Relaxed structures: amorphous Mo72Ti16Y12

A learned potential made each cell by melting and quenching, and DFT then relaxed it at 0 K.

A cell of the glass, with its volume free (Mo72Ti16Y12), relaxed in r2SCAN:
100
Lattice="12.1424 0 0 0 12.1424 0 0 0 12.1424" pbc="T T T"
Mo 8.045 3.727 0.041
Mo 8.653 6.393 0.065
Mo 6.853 8.326 0.158
Mo 10.263 2.347 0.511
Ti 1.171 6.016 0.569
Y 0.954 0.92 0.738
Ti 3.709 7.784 0.729
Y 7.177 0.865 0.764
Mo 10.088 11.941 0.89
Ti 9.869 9.035 1.044
Mo 6.294 5.878 1.101
Mo 2.022 3.769 1.285
Ti 2.526 10.292 1.432
Mo 0.721 8.317 1.571
Mo 3.993 5.194 1.803
Mo 7.607 10.167 1.849
Mo 10.868 6.654 1.868
Mo 11.576 3.926 2.075
Y 4.17 1.608 2.201
Mo 12.053 10.552 2.347
Mo 8.86 4.792 2.41
Mo 6.605 3.509 2.568
Ti 8.047 7.438 2.661
Mo 5.286 8.383 2.672
Mo 4.945 10.875 2.728
Mo 9.092 2.133 2.792
Mo 11.36 1.009 3.192
Mo 3.007 7.168 3.227
Mo 9.366 11.42 3.327
Mo 1.311 2.605 3.473
Ti 0.804 5.461 3.596
Mo 1.809 11.998 3.603
Mo 9.904 8.914 3.753
Mo 7.114 0.684 3.984
Mo 3.394 4.179 3.993
Ti 2.646 9.639 4.067
Mo 0.281 7.986 4.162
Mo 6.963 9.599 4.308
Mo 10.186 6.117 4.352
Y 5.966 5.888 4.616
Mo 5.681 2.62 4.846
Ti 8.262 3.493 4.984
Mo 10.93 3.53 5.046
Ti 11.861 10.653 5.022
Mo 4.941 11.827 5.05
Ti 3.096 1.645 5.217
Mo 9.982 1.042 5.59
Mo 2.602 6.336 5.623
Mo 8.236 7.763 5.649
Mo 0.448 1.14 5.685
Mo 1.201 3.756 5.907
Ti 9.062 10.748 6.004
Y 4.675 8.724 6.274
Mo 3.966 3.888 6.442
Mo 10.632 8.434 6.44
Mo 1.324 8.928 6.371
Mo 12.127 6.198 6.482
Ti 7.386 1.271 6.56
Mo 9.212 5.425 6.623
Ti 2.449 11.4 6.572
Mo 6.499 11.081 7.026
Mo 6.739 3.952 7.332
Mo 4.76 1.4 7.421
Mo 9.212 2.827 7.539
Mo 11.84 11.2 7.722
Mo 4.596 5.975 7.808
Mo 7.073 6.499 7.757
Mo 7.883 9.061 7.825
Mo 2.296 1.899 7.913
Mo 11.678 1.735 7.953
Ti 2.014 4.704 8.15
Mo 2.449 7.315 8.195
Mo 11.256 4.353 8.299
Mo 9.162 0.065 8.413
Mo 10.044 6.99 8.484
Mo 4.474 11.319 8.527
Mo 0.132 8.555 8.741
Mo 2.352 9.899 8.863
Mo 4.513 3.567 9.014
Mo 9.952 9.837 9.161
Mo 1.365 0.102 9.425
Ti 8.765 4.843 9.586
Y 5.116 8.344 9.618
Mo 7.041 10.849 9.562
Y 6.956 1.863 9.712
Mo 0.415 6.103 9.753
Mo 9.927 2.56 10.08
Mo 6.435 5.473 10.181
Mo 8.249 7.833 10.163
Mo 10.848 0.38 10.412
Y 0.877 3.119 10.576
Y 3.78 1.347 10.762
Y 3.473 5.559 10.827
Mo 1.95 8.158 10.963
Mo 11.066 7.447 11.278
Y 0.056 10.293 11.319
Mo 8.613 10.508 11.437
Ti 10.806 4.851 11.709
Y 4.914 10.579 11.835
Mo 5.584 3.683 11.923

A cell of the glass, with its volume free (Mo72Ti16Y12), relaxed in r2SCAN:
100
Lattice="12.1339 0 0 0 12.1339 0 0 0 12.1339" pbc="T T T"
Mo 10.602 9.707 0.122
Mo 7.862 10.573 0.255
Ti 5.433 1.292 0.435
Ti 10.431 4.982 0.548
Y 2.758 11.622 0.48
Mo 8.827 7.472 0.618
Mo 1.059 5.928 0.7
Y 4.225 6.386 0.781
Mo 8.085 3.236 1.03
Mo 0.626 3.586 1.35
Mo 5.636 10.498 1.39
Mo 9.993 0.201 1.466
Mo 11.214 7.645 1.518
Ti 2.923 2.32 1.555
Mo 0.374 1.072 1.709
Mo 6.694 8.258 1.732
Ti 6.943 5.475 2.135
Ti 7.437 0.534 2.299
Ti 0.074 10.411 2.251
Mo 5.512 2.986 2.462
Ti 9.258 10.005 2.453
Mo 10.391 2.832 2.679
Mo 1.366 7.518 2.711
Mo 4.703 0.252 2.819
Mo 9.516 5.458 2.94
Y 3.361 9.503 3.072
Mo 11.951 5.385 3.425
Mo 1.993 0.112 3.473
Mo 7.954 3.105 3.649
Y 2.774 4.978 3.559
Mo 8.404 7.727 3.585
Mo 0.893 2.723 4.034
Ti 11.247 8.147 4.028
Ti 11.429 0.604 4.344
Y 5.18 7.054 4.28
Mo 8.789 0.776 4.434
Mo 3.673 2.131 4.425
Y 6.641 10.157 4.461
Mo 5.558 3.988 4.728
Mo 6.269 1.247 4.88
Mo 0.746 10.325 4.937
Mo 7.803 5.318 4.982
Mo 10.235 3.478 5.3
Mo 4.408 11.667 5.381
Mo 1.434 7.308 5.527
Y 9.643 10.199 5.494
Mo 10.362 6.484 5.672
Mo 2.189 0.628 5.984
Mo 2.781 9.675 5.959
Mo 0.491 4.853 6.103
Mo 7.718 7.559 6.206
Mo 2.817 3.53 6.472
Mo 7.703 2.91 6.62
Mo 10.016 1.067 6.662
Mo 0.241 2.243 6.695
Mo 11.875 8.855 6.734
Ti 5.705 5.203 6.976
Mo 7.308 12.129 7.032
Mo 5.043 2.235 7.16
Y 4.943 8.284 7.174
Mo 2.81 5.926 7.28
Mo 8.86 5.39 7.408
Mo 0.247 11.595 7.434
Mo 7.583 9.566 7.804
Mo 9.911 7.99 8.064
Mo 10.547 3.676 8.172
Mo 9.871 10.979 8.223
Y 4.439 11.424 8.283
Mo 11.87 6.218 8.352
Ti 2.248 1.477 8.487
Y 2.053 8.473 8.651
Mo 8.68 1.511 8.763
Ti 1.258 3.917 8.769
Mo 7.17 6.966 8.829
Mo 4.158 3.866 9.066
Ti 7.057 4.221 9.088
Mo 11.461 1.484 9.333
Mo 6.252 1.706 9.508
Ti 11.602 9.661 9.65
Mo 4.743 6.109 9.68
Mo 7.333 11.265 9.73
Mo 1.724 11.445 9.719
Mo 9.507 5.846 9.995
Mo 2.068 6.022 10.182
Ti 8.831 8.844 10.343
Mo 3.839 1.668 10.541
Mo 8.958 3.373 10.647
Mo 11.901 4.329 10.733
Mo 9.791 11.734 10.67
Y 5.581 8.703 10.796
Mo 11.401 7.229 10.929
Mo 5.213 11.464 11.067
Mo 1.268 1.946 11.216
Mo 7.883 1.117 11.644
Ti 5.818 3.826 11.612
Mo 2.741 4.128 11.567
Mo 7.324 5.954 11.552
Mo 0.025 11.742 11.599
Y 1.661 8.744 11.91
Mo 10.686 2.156 12.061

A cell of the glass, with its volume free (Mo72Ti16Y12), relaxed in r2SCAN:
100
Lattice="12.147 0 0 0 12.147 0 0 0 12.147" pbc="T T T"
Mo 1.715 8.745 0.129
Mo 2.763 11.457 0.339
Mo 3.63 4.145 0.456
Ti 4.548 8.686 0.536
Mo 4.532 1.411 0.579
Mo 6.246 3.499 0.903
Mo 5.856 6.256 0.971
Ti 9.026 2.202 1.066
Ti 1.754 1.928 1.493
Ti 8.896 4.933 1.456
Ti 7.085 9.547 1.518
Y 11.896 6.584 1.604
Mo 6.714 0.494 1.738
Mo 3.012 6.732 1.668
Mo 8.29 7.252 1.711
Y 0.099 10.826 1.892
Mo 9.062 11.377 1.865
Mo 11.548 3.62 2.078
Mo 4.858 10.948 2.341
Mo 2.725 9.28 2.441
Mo 11.156 1.232 2.641
Mo 1.976 4.478 2.68
Mo 4.122 2.486 2.982
Ti 4.728 5.11 3.03
Mo 9.565 8.969 2.959
Mo 2.869 0.254 3.053
Mo 7.116 3.067 3.21
Ti 5.303 8.019 3.237
Mo 7.276 5.634 3.67
Mo 8.549 1.122 3.784
Mo 9.739 3.641 3.829
Mo 10.134 6.221 4.049
Ti 7.019 10.707 4.129
Mo 1.232 1.968 4.27
Y 0.113 8.735 4.403
Ti 9.997 11.153 4.397
Mo 5.707 0.941 4.533
Mo 7.682 8.106 4.481
Mo 0.252 4.842 4.587
Y 2.739 7.042 4.784
Mo 0.64 11.723 4.834
Mo 2.928 4.137 5.044
Y 3.457 10.51 5.041
Mo 5.607 3.657 5.31
Mo 10.857 1.652 5.385
Mo 5.52 6.303 5.625
Mo 3.4 1.567 5.811
Mo 8.558 5.735 6.027
Mo 9.794 8.42 6.03
Mo 5.504 8.85 5.995
Mo 8.119 3.093 6.077
Mo 8.333 0.585 6.326
Mo 10.785 4.362 6.491
Mo 8.067 10.152 6.584
Mo 11.478 6.869 6.8
Ti 10.73 11.246 6.79
Mo 5.958 11.622 6.775
Mo 1.024 3.167 7.025
Ti 0.953 0.588 7.173
Ti 1.437 5.605 7.226
Mo 5.467 1.953 7.341
Mo 3.81 4.227 7.38
Mo 7.264 7.915 7.43
Y 1.008 9.552 7.825
Ti 3.606 11.431 7.825
Mo 10.467 1.853 7.912
Y 6.554 5.052 8.244
Y 4.02 7.498 8.371
Mo 9.484 6.587 8.476
Mo 3.005 1.928 8.609
Mo 7.523 2.128 8.747
Mo 9.261 4.19 8.759
Mo 6.107 10.093 8.872
Mo 8.338 11.955 8.935
Y 9.652 9.345 9.08
Mo 11.784 4.481 9.157
Ti 11.264 11.879 9.418
Mo 5.29 0.286 9.657
Mo 0.436 2.212 9.669
Ti 2.461 4.518 9.708
Mo 1.924 11.885 9.837
Y 0.269 7.105 10.119
Mo 5.098 2.848 10.204
Mo 3.409 9.8 10.235
Mo 9.698 1.958 10.409
Y 6.885 7.809 10.656
Mo 5.148 5.236 10.819
Mo 7.843 4.049 11.034
Mo 9.348 6.091 11.102
Mo 0.385 10.486 11.064
Mo 2.557 1.964 11.204
Mo 7.652 10.802 11.212
Mo 3.252 6.837 11.286
Mo 7.14 1.213 11.354
Ti 10.802 4.043 11.604
Mo 9.902 11.873 11.698
Mo 5.24 11.031 11.809
Mo 1.162 4.276 12.036
Mo 11.914 1.248 12.1
Y 10.172 8.889 12.122

A cell of the glass, with its volume free (Mo72Ti16Y12), relaxed in r2SCAN:
100
Lattice="12.131 0 0 0 12.131 0 0 0 12.131" pbc="T T T"
Mo 2.728 6.426 0.026
Mo 4.324 12.06 0.095
Ti 8.167 7.688 0.201
Mo 8.987 11.948 0.237
Mo 5.451 7.314 0.278
Mo 5.219 2.483 0.405
Mo 10.79 9.599 0.559
Mo 7.891 2.375 0.796
Mo 6.891 5.011 0.959
Mo 1.721 11.466 1.046
Mo 1.985 4.16 1.095
Ti 0.04 7.136 1.139
Mo 10.501 2.153 1.251
Mo 11.507 4.616 1.389
Mo 6.267 0.169 1.638
Mo 2.863 8.273 1.643
Mo 0.768 1.868 1.84
Mo 8.263 10.013 1.788
Mo 5.499 9.182 2.077
Mo 9.405 6.005 2.206
Ti 11.08 11.684 2.189
Ti 3.54 1.71 2.409
Y 4.502 5.554 2.606
Mo 3.567 11.007 2.747
Mo 7.294 7.516 2.765
Mo 10.094 8.251 2.795
Mo 8.531 0.657 2.856
Mo 6.262 2.65 2.894
Mo 9.122 3.576 3.038
Y 0.714 9.38 3.121
Ti 1.68 6.131 3.17
Mo 1.472 0.265 3.69
Ti 11.933 3.671 3.693
Mo 7.17 4.931 3.748
Mo 3.694 8.5 4.031
Mo 10.613 1.257 4.126
Mo 2.37 3.505 4.132
Mo 11.476 6.328 4.206
Y 6.064 10.804 4.415
Y 9.119 10.371 4.643
Mo 4.748 3.472 4.868
Mo 5.916 7.706 4.905
Y 4.025 0.858 5.397
Y 7.498 1.907 5.432
Mo 11.406 8.615 5.46
Mo 11.742 11.159 5.549
Y 8.697 7.019 5.613
Mo 1.654 7.654 5.57
Mo 1.972 10.775 5.682
Mo 1.108 4.916 5.83
Ti 3.807 6.065 5.767
Mo 6.189 4.969 6.191
Y 0.757 1.727 6.253
Y 10.104 3.715 6.258
Ti 9.804 0.35 6.879
Y 4.245 9.287 7.025
Ti 3.108 3.586 7.269
Mo 0.891 9.05 7.574
Mo 5.583 2.591 7.719
Ti 6.285 7.103 7.734
Mo 10.164 9.617 7.736
Y 11.224 6.54 7.815
Y 7.461 10.165 7.773
Mo 5.947 0.286 7.913
Mo 2.434 6.424 7.885
Mo 3.077 0.022 8.027
Mo 7.876 4.767 8.028
Ti 0.29 11.567 8.423
Mo 8.184 1.998 8.453
Mo 0.501 4.077 8.488
Mo 5.006 4.847 8.719
Mo 11.06 1.82 8.819
Mo 1.573 1.923 9.226
Mo 8.756 7.6 9.206
Mo 2.561 9.302 9.424
Mo 9.712 11.842 9.466
Mo 9.801 4.389 9.552
Mo 4.133 7.061 9.734
Mo 4.896 10.914 9.712
Mo 11.492 9.426 9.803
Mo 4.275 2.022 9.897
Ti 1.153 7.254 9.983
Ti 2.562 4.462 10.146
Ti 6.334 8.499 10.125
Mo 7.007 5.927 10.338
Mo 6.877 3.336 10.434
Mo 2.325 11.746 10.466
Ti 6.825 0.618 10.712
Mo 8.893 9.837 10.775
Mo 9.435 2.018 10.857
Mo 0.05 5.32 11.078
Mo 10.504 7.266 11.122
Mo 12.066 2.918 11.244
Ti 11.848 0.217 11.387
Mo 4.7 4.769 11.531
Mo 3.82 9.473 11.693
Mo 1.069 9.344 11.821
Mo 2.425 1.921 11.856
Mo 9.241 4.703 11.955
Mo 6.527 10.291 12.024

A cell of the glass, with its volume free (Mo72Ti16Y12), relaxed in r2SCAN:
100
Lattice="12.1264 0 0 0 12.1264 0 0 0 12.1264" pbc="T T T"
Mo 3.676 6.17 0.132
Mo 3.25 10.695 0.115
Ti 5.193 8.578 0.518
Mo 7.006 2.196 0.645
Mo 8.999 4.924 0.74
Mo 5.586 11.341 1.118
Mo 9.521 9.269 1.255
Mo 6.274 6.333 1.472
Mo 2.463 8.408 1.482
Mo 2.893 0.413 1.633
Ti 10.389 2.704 1.605
Mo 11.55 5.233 1.577
Y 4.244 3.615 1.738
Mo 1.26 3.097 1.78
Ti 11.966 7.941 1.95
Mo 0.069 0.919 2.204
Mo 1.918 5.85 2.195
Y 8.277 12.108 2.299
Mo 6.885 8.983 2.361
Mo 9.423 6.998 2.485
Mo 10.948 10.91 2.704
Ti 4.197 9.938 2.841
Y 7.231 3.743 2.875
Mo 1.405 10.683 2.881
Mo 5.29 0.918 3.029
Mo 4.335 6.815 3.014
Mo 9.867 4.775 3.708
Mo 2.663 1.428 3.827
Mo 0.221 3.247 4.103
Mo 1.888 8.446 4.111
Mo 9.983 2.156 4.231
Ti 0.06 6.121 4.213
Ti 7.218 6.874 4.163
Mo 11.184 8.87 4.221
Mo 8.641 9.494 4.155
Ti 2.753 4.265 4.264
Mo 6.137 10.857 4.424
Mo 0.421 0.382 4.837
Mo 7.46 1.36 4.799
Mo 5.012 2.828 4.949
Mo 4.811 8.515 4.971
Ti 3.109 11.079 5.134
Mo 5.49 5.38 5.208
Mo 10.1 11.736 5.156
Mo 9.61 6.963 5.412
Mo 7.983 4.186 5.522
Mo 2.824 6.528 5.488
Mo 4.93 0.58 6.049
Mo 0.53 10.165 6.015
Mo 2.387 2.188 6.129
Ti 7.456 8.721 6.423
Mo 11.9 2.172 6.531
Mo 10.712 4.602 6.499
Mo 1.082 4.87 6.522
Mo 7.889 11.578 6.546
Mo 0.029 7.307 6.57
Mo 9.376 1.975 6.739
Mo 2.613 8.831 6.789
Ti 10.079 9.37 6.781
Ti 3.868 4.494 6.934
Mo 6.806 2.328 7.133
Mo 7.837 6.135 7.135
Ti 5.292 10.262 7.108
Mo 5.128 7.26 7.191
Mo 4.382 2.358 8.231
Y 11.093 11.762 8.23
Mo 8.825 3.981 8.337
Y 2.596 11.679 8.284
Mo 9.963 7.086 8.403
Mo 5.897 0.24 8.701
Mo 5.918 5.143 8.659
Y 1.558 3.05 8.894
Mo 4.001 8.875 8.915
Mo 8.587 1.092 9.036
Y 2.523 6.285 8.958
Mo 7.988 10.639 8.978
Mo 10.804 2.657 9.131
Mo 7.093 8.157 9.103
Y 0.368 8.747 9.14
Mo 11.557 5.457 9.201
Ti 6.637 2.841 9.849
Ti 8.363 5.601 10.132
Mo 9.467 8.958 10.239
Mo 4.149 4.199 10.271
Mo 5.41 10.414 10.319
Mo 5.458 6.913 10.495
Mo 2.931 8.463 11.096
Ti 7.082 0.331 11.16
Mo 8.942 2.843 11.204
Y 4.236 1.392 11.254
Y 0.838 1.231 11.428
Mo 11.34 3.984 11.416
Mo 10.581 7.023 11.587
Y 9.985 12.009 11.576
Mo 1.805 4.284 11.669
Mo 0.873 6.738 11.72
Mo 6.384 4.525 11.787
Mo 7.56 9.977 11.828
Ti 7.912 7.415 12.061
Y 0.206 10.008 12.067

A cell of the glass, with its volume free (Mo72Ti16Y12), relaxed in r2SCAN:
100
Lattice="12.1245 0 0 0 12.1245 0 0 0 12.1245" pbc="T T T"
Mo 2.937 9.696 0.197
Mo 0.293 6.05 0.457
Ti 5.728 10.499 0.502
Mo 1.338 3.644 0.653
Mo 3.328 0.543 0.822
Y 4.002 5.198 1.022
Mo 9.873 7.135 0.951
Mo 5.914 2.685 1.068
Ti 10.622 11.48 1.143
Mo 4.747 8.153 1.155
Ti 10.752 4.016 1.495
Ti 8.496 9.553 1.516
Ti 0.85 1.063 1.743
Mo 7.86 0.204 1.943
Ti 7.042 7.24 2.137
Mo 1.388 10.561 2.059
Mo 11.159 8.909 2.299
Mo 5.352 0.403 2.364
Mo 3.224 2.708 2.378
Mo 8.113 3.065 2.491
Ti 10.386 1.459 2.624
Y 2.019 7.56 2.698
Mo 3.986 10.221 2.732
Mo 1.196 4.502 2.994
Mo 6.24 5.03 3.078
Mo 8.827 5.568 3.099
Mo 11.336 6.195 3.141
Mo 6.658 9.646 3.254
Ti 2.901 0.535 3.831
Mo 9.222 11.057 3.812
Mo 4.843 7.231 3.871
Mo 9.297 8.143 3.852
Mo 0.04 11.361 3.89
Mo 0.588 2.237 4.067
Mo 10.46 3.638 4.271
Y 5.456 2.684 4.372
Mo 3.456 5.149 4.396
Mo 8.378 1.572 4.531
Mo 6.392 11.913 4.726
Mo 2.393 10.206 4.782
Ti 11.925 8.173 4.965
Ti 7.251 6.992 5.122
Mo 5.108 9.655 5.205
Mo 10.848 0.869 5.342
Mo 7.828 4.171 5.279
Ti 0.703 5.399 5.377
Mo 2.716 2.926 5.552
Mo 10.092 5.694 5.78
Mo 7.817 9.547 5.799
Mo 10.512 10.085 5.999
Mo 5.439 5.288 6.068
Mo 4.245 0.851 6.236
Ti 1.357 0.456 6.297
Y 2.956 7.593 6.471
Mo 8.644 12.061 6.523
Mo 0.174 2.962 6.558
Mo 0.79 9.996 6.785
Mo 9.665 2.825 6.978
Mo 9.538 7.73 6.966
Mo 7.124 2.159 7.133
Mo 6.404 11.317 7.297
Mo 0.014 7.448 7.438
Mo 5.04 3.37 7.641
Y 3.62 10.642 7.663
Y 2.324 4.792 7.817
Y 6.078 8.101 7.786
Mo 10.877 0.317 7.895
Mo 11.178 5.037 8.312
Y 7.958 5.228 8.305
Mo 2.596 1.775 8.46
Mo 5.199 1.086 8.816
Y 8.866 9.91 8.759
Mo 12.105 2.371 8.984
Mo 1.082 11.785 8.976
Mo 11.669 9.549 9.201
Mo 8.052 0.672 9.313
Ti 1.986 9.112 9.574
Mo 9.426 2.751 9.665
Mo 0.778 6.634 9.749
Mo 6.067 10.731 9.84
Y 4.743 5.548 9.884
Ti 10.341 7.149 10.129
Mo 6.591 2.901 10.173
Mo 10.657 0.012 10.408
Mo 1.451 4.154 10.424
Mo 4.465 8.828 10.401
Ti 3.596 11.65 10.45
Mo 3.98 2.55 10.869
Mo 10.887 4.587 10.94
Mo 1.675 1.473 11.073
Y 7.253 8.056 11.157
Mo 2.535 7.084 11.493
Mo 8.244 11.197 11.522
Mo 6.081 0.772 11.567
Mo 10.188 9.534 11.551
Mo 0.826 11.174 11.555
Mo 11.316 2.009 11.824
Ti 0.368 8.562 11.979
Mo 8.761 1.817 12.067
Y 7.894 4.868 12.1
